Relaxed point defects in TiGeNi (F-43m)

Each is one defect in a periodic cell, named by the atoms that it adds and removes. Nearby atoms may have rearranged, and its site needn't be the most stable one. Unless it was free, the lattice is the bulk crystal's, which may come from another functional.

Ni in place of one Ge atom (Ge35Ni37Ti36, charge -4), relaxed in r2SCAN+rVV10:
108
Lattice="0 -5.6035 11.207 11.207 0 5.6035 -5.6035 11.207 0" pbc="T T T"
Ge -2.803 5.605 -0.001
Ni 1.327 1.333 1.329
Ni -1.395 4.215 1.394
Ge 0 0 2.794
Ti 2.802 0.151 2.802
Ti 0.145 2.805 2.799
Ni 2.804 2.804 2.801
Ti 2.802 5.452 2.798
Ti -2.793 5.611 2.797
Ge -0.005 5.612 2.811
Ge -2.805 8.45 2.802
Ti -0.001 8.403 2.794
Ge -0.001 11.2 2.811
Ni 1.394 -1.392 4.21
Ni -1.388 1.4 4.208
Ni -1.421 7.024 4.205
Ni 4.206 6.992 4.201
Ni 1.413 9.785 4.199
Ni 4.274 1.329 4.274
Ni 1.33 4.273 4.271
Ti 2.806 2.802 5.456
Ge -0.004 -2.796 5.606
Ti 0.014 0.013 5.597
Ge 2.811 -0.002 5.61
Ti 5.628 -0.025 5.627
Ge 8.404 -0.007 5.601
Ti -2.786 2.806 5.598
Ge 0.001 2.812 5.607
Ge 5.612 2.791 5.605
Ti 8.409 2.809 5.602
Ge -2.809 5.613 5.609
Ti -0.022 5.625 5.625
Ge 2.792 5.603 5.606
Ti 5.595 5.588 5.589
Ti -2.81 8.417 5.614
Ge -0.004 8.403 5.609
Ti 2.805 8.388 5.597
Ge 5.6 8.389 5.599
Ni 4.2 -1.414 7.025
Ni 1.396 1.399 6.999
Ni 7.027 1.404 7.017
Ni -1.413 4.209 7.019
Ni 4.212 4.209 6.997
Ni -4.212 7.007 7.01
Ni 1.399 7.012 7.022
Ni 7.006 7.007 7.003
Ni 4.196 9.789 7.003
Ti -0.008 -2.798 8.414
Ge 2.792 -2.803 8.449
Ti 5.6 -2.804 8.423
Ge -0.002 0.001 8.405
Ti 2.796 0.002 8.406
Ge 5.611 0.004 8.404
Ti 8.424 0.004 8.408
Ge -2.8 2.801 8.407
Ti 0.005 2.798 8.401
Ge 2.803 2.805 8.362
Ti 5.616 2.809 8.394
Ge 8.45 2.809 8.406
Ti -2.805 5.61 8.419
Ge -0.005 5.605 8.418
Ti 2.805 5.597 8.4
Ge 5.607 5.607 8.398
Ge 2.805 8.4 8.408
Ti 5.61 8.41 8.408
Ni 1.39 -1.394 9.812
Ni 7.022 -1.398 9.799
Ni -1.4 1.4 9.807
Ni 4.205 1.42 9.786
Ni -4.208 4.187 9.794
Ni 1.4 4.201 9.803
Ni 7.01 4.211 9.804
Ni -1.401 7 9.819
Ni 4.206 7 9.81
Ge -0.008 -2.809 11.203
Ge 5.605 -2.793 11.208
Ti 8.4 -2.805 11.213
Ti 0.012 -0.01 11.217
Ge 2.81 0.004 11.197
Ti 5.627 0.023 11.184
Ge 8.418 0.004 11.206
Ti -2.799 2.805 11.211
Ge -0.003 2.803 11.206
Ti 2.797 2.792 11.198
Ge 5.607 2.809 11.198
Ge -2.813 5.601 11.206
Ti -0.011 5.612 11.22
Ge 2.794 5.6 11.203
Ti 5.603 5.603 11.206
Ti 2.799 -2.8 11.357
Ni 4.273 -1.329 12.535
Ni 6.997 -4.211 12.602
Ni 9.803 -1.4 12.609
Ni 1.395 1.394 12.597
Ni 7.02 1.415 12.603
Ni -1.399 4.209 12.601
Ni 4.199 4.197 12.599
Ti 5.459 -2.803 14.01
Ge 8.361 -2.804 14.005
Ge 5.608 -0.001 13.996
Ti 8.403 -0.004 14.012
Ge 2.801 2.757 14
Ti 5.597 2.788 14.005
Ti 2.79 5.593 14.001
Ge 5.593 5.597 14.001
Ni 9.788 -4.205 15.392
Ni 7 -1.394 15.413
Ti 5.581 5.579 16.787

Ni in place of one Ti atom (Ge36Ni37Ti35, charge -4), relaxed in r2SCAN+rVV10:
108
Lattice="0 -5.6035 11.207 11.207 0 5.6035 -5.6035 11.207 0" pbc="T T T"
Ni 1.442 1.445 1.442
Ni -1.402 4.213 1.4
Ge 0.002 0.002 2.73
Ti 2.784 0.004 2.78
Ge 5.598 0.002 2.799
Ti 0.005 2.779 2.78
Ge 2.808 2.807 2.809
Ti -2.801 5.602 2.802
Ge -0.002 5.596 2.8
Ti 2.799 5.599 2.8
Ge -2.803 8.407 2.803
Ti -0.004 8.404 2.798
Ni 1.4 -1.4 4.213
Ni -1.401 1.401 4.212
Ni 4.206 1.408 4.208
Ni 1.403 4.206 4.208
Ni -1.401 7 4.205
Ni 4.191 6.971 4.196
Ni 1.365 9.799 4.196
Ti 0.001 -0.003 5.588
Ge 2.805 0.002 5.595
Ti 5.612 -0.002 5.599
Ge 8.394 0.018 5.621
Ge 0.003 2.797 5.593
Ti 2.804 2.802 5.601
Ge 5.607 2.81 5.605
Ti 8.419 2.802 5.596
Ge -2.802 5.603 5.608
Ti 0.002 5.602 5.602
Ge 2.799 5.61 5.609
Ti 5.599 5.612 5.602
Ti -2.802 8.407 5.604
Ge 0.001 8.402 5.603
Ti 2.832 8.437 5.595
Ge 5.618 8.395 5.622
Ni 4.203 -1.399 7.005
Ni 1.405 1.401 7.002
Ni 6.991 1.416 7.018
Ni -1.393 4.195 6.995
Ni 4.199 4.202 7.01
Ni -4.193 7.016 6.993
Ni 1.392 6.998 7.007
Ni 7.014 6.992 7.017
Ni 4.153 9.758 7.089
Ti -0.009 -2.807 8.417
Ge 2.8 -2.802 8.408
Ge -0.001 -0.007 8.395
Ti 2.802 -0.005 8.403
Ge 5.606 0 8.406
Ti 8.42 -0.005 8.405
Ge -2.799 2.788 8.389
Ti -0.002 2.796 8.401
Ge 2.8 2.8 8.404
Ti 5.606 2.804 8.409
Ge 8.407 2.803 8.406
Ti -2.805 5.597 8.42
Ge -0.007 5.597 8.405
Ti 2.799 5.604 8.409
Ge 5.6 5.608 8.413
Ti -0.003 8.402 8.406
Ge 2.784 8.391 8.412
Ti 5.596 8.418 8.405
Ni 1.4 -1.391 9.802
Ni 6.992 -1.407 9.814
Ni -1.394 1.393 9.794
Ni 4.199 1.398 9.802
Ni -4.122 4.153 9.758
Ni 1.396 4.197 9.8
Ni 7.002 4.203 9.809
Ni -1.393 7.003 9.805
Ni 4.191 6.998 9.815
Ge 0 -2.873 11.207
Ti 2.78 -2.826 11.211
Ge 5.591 -2.806 11.21
Ti 8.401 -2.806 11.209
Ge 11.202 -2.8 11.208
Ge -2.802 0.002 11.203
Ti -0.002 -0.019 11.203
Ge 2.797 -0.009 11.204
Ti 5.6 -0.001 11.208
Ge 8.4 -0.002 11.2
Ti -2.805 2.811 11.2
Ge -0.007 2.795 11.202
Ti 2.796 2.797 11.207
Ge 5.599 2.799 11.211
Ti 8.405 2.799 11.204
Ge -2.877 5.604 11.208
Ti -0.016 5.6 11.209
Ge 2.787 5.6 11.214
Ti 5.596 5.601 11.219
Ni 6.994 -4.201 12.606
Ni 4.204 -1.396 12.608
Ni 9.797 -1.394 12.598
Ni 1.395 1.395 12.602
Ni 7.001 1.397 12.599
Ni -1.395 4.202 12.604
Ni 4.19 4.193 12.575
Ti 5.602 -2.803 14.01
Ge 8.387 -2.793 13.994
Ge 5.601 0.008 14.004
Ti 8.403 -0.001 14.006
Ge 2.793 2.797 14.005
Ti 5.591 2.832 14.041
Ti 2.828 5.593 14.041
Ge 5.617 5.617 14
Ni 9.755 -4.119 15.36
Ni 6.996 -1.39 15.403
Ni 4.834 4.838 16.046

Ni in place of one Ge atom (Ge35Ni37Ti36, charge -3, atomic moments summing to 0.9 μB), relaxed in r2SCAN+rVV10:
108
Lattice="0 -5.6035 11.207 11.207 0 5.6035 -5.6035 11.207 0" pbc="T T T"
Ge -2.803 5.606 -0.001
Ni 1.344 1.361 1.348
Ni -1.4 4.212 1.396
Ge 0.001 -0.001 2.796
Ti 2.806 0.126 2.799
Ti 0.085 2.791 2.812
Ni 2.775 2.814 2.78
Ti 2.821 5.493 2.816
Ti -2.794 5.609 2.799
Ge -0.002 5.608 2.805
Ge -2.804 8.442 2.801
Ti -0.001 8.401 2.795
Ge 0.002 11.201 2.806
Ni 1.397 -1.392 4.207
Ni -1.398 1.396 4.211
Ni 1.346 4.249 4.247
Ni -1.415 7.019 4.203
Ni 4.208 6.997 4.204
Ni 1.409 9.791 4.199
Ni 4.259 1.351 4.257
Ti 2.809 2.806 5.487
Ge -0.002 -2.797 5.604
Ti 0.011 0.009 5.599
Ge 2.807 0 5.607
Ti 5.62 -0.016 5.617
Ge 8.404 -0.005 5.601
Ti -2.792 2.803 5.601
Ge 0 2.808 5.609
Ge 5.613 2.795 5.606
Ti 8.41 2.807 5.602
Ge -2.807 5.611 5.606
Ti -0.017 5.616 5.615
Ge 2.793 5.603 5.608
Ti 5.598 5.592 5.593
Ti -2.807 8.414 5.609
Ge -0.003 8.403 5.606
Ti 2.805 8.393 5.598
Ge 5.602 8.395 5.601
Ni 4.201 -1.41 7.017
Ni 1.398 1.399 6.999
Ni 7.02 1.403 7.014
Ni -1.411 4.207 7.014
Ni 4.209 4.208 6.998
Ni -4.209 7.007 7.007
Ni 1.399 7.009 7.015
Ni 7.006 7.007 7.004
Ni 4.198 9.795 7.002
Ti -0.006 -2.8 8.413
Ge 2.794 -2.802 8.435
Ti 5.602 -2.805 8.415
Ge -0.001 0.001 8.404
Ti 2.798 0.001 8.406
Ge 5.609 0.002 8.404
Ti 8.419 0.002 8.407
Ge -2.801 2.802 8.406
Ti 0.005 2.798 8.401
Ge 2.802 2.803 8.37
Ti 5.612 2.808 8.398
Ge 8.434 2.807 8.405
Ti -2.803 5.608 8.414
Ge -0.003 5.602 8.413
Ti 2.805 5.597 8.401
Ge 5.606 5.607 8.4
Ge 2.804 8.401 8.406
Ti 5.609 8.41 8.407
Ni 1.394 -1.396 9.808
Ni 7.017 -1.4 9.799
Ni -1.399 1.401 9.807
Ni 4.204 1.414 9.792
Ni -4.206 4.193 9.797
Ni 1.401 4.2 9.804
Ni 7.008 4.209 9.805
Ni -1.397 6.998 9.811
Ni 4.205 7.002 9.809
Ge -0.004 -2.803 11.205
Ge 5.61 -2.797 11.206
Ti 8.402 -2.805 11.212
Ti 0.008 -0.007 11.214
Ge 2.805 -0.002 11.202
Ti 5.618 0.015 11.189
Ge 8.412 0.001 11.208
Ti -2.798 2.805 11.21
Ge -0.001 2.801 11.206
Ti 2.799 2.791 11.201
Ge 5.605 2.806 11.201
Ge -2.811 5.6 11.206
Ti -0.007 5.609 11.216
Ge 2.796 5.599 11.204
Ti 5.604 5.603 11.206
Ti 2.816 -2.817 11.302
Ni 6.999 -4.209 12.603
Ni 4.253 -1.352 12.553
Ni 9.804 -1.401 12.609
Ni 1.399 1.394 12.601
Ni 7.015 1.411 12.604
Ni -1.399 4.21 12.602
Ni 4.2 4.199 12.602
Ti 5.489 -2.8 14.01
Ge 8.37 -2.804 14.006
Ge 5.611 -0.001 13.998
Ti 8.404 -0.004 14.011
Ge 2.801 2.767 14.002
Ti 5.6 2.792 14.008
Ti 2.794 5.595 14.003
Ge 5.596 5.599 14.002
Ni 9.793 -4.204 15.397
Ni 7.001 -1.395 15.412
Ti 5.586 5.588 16.793
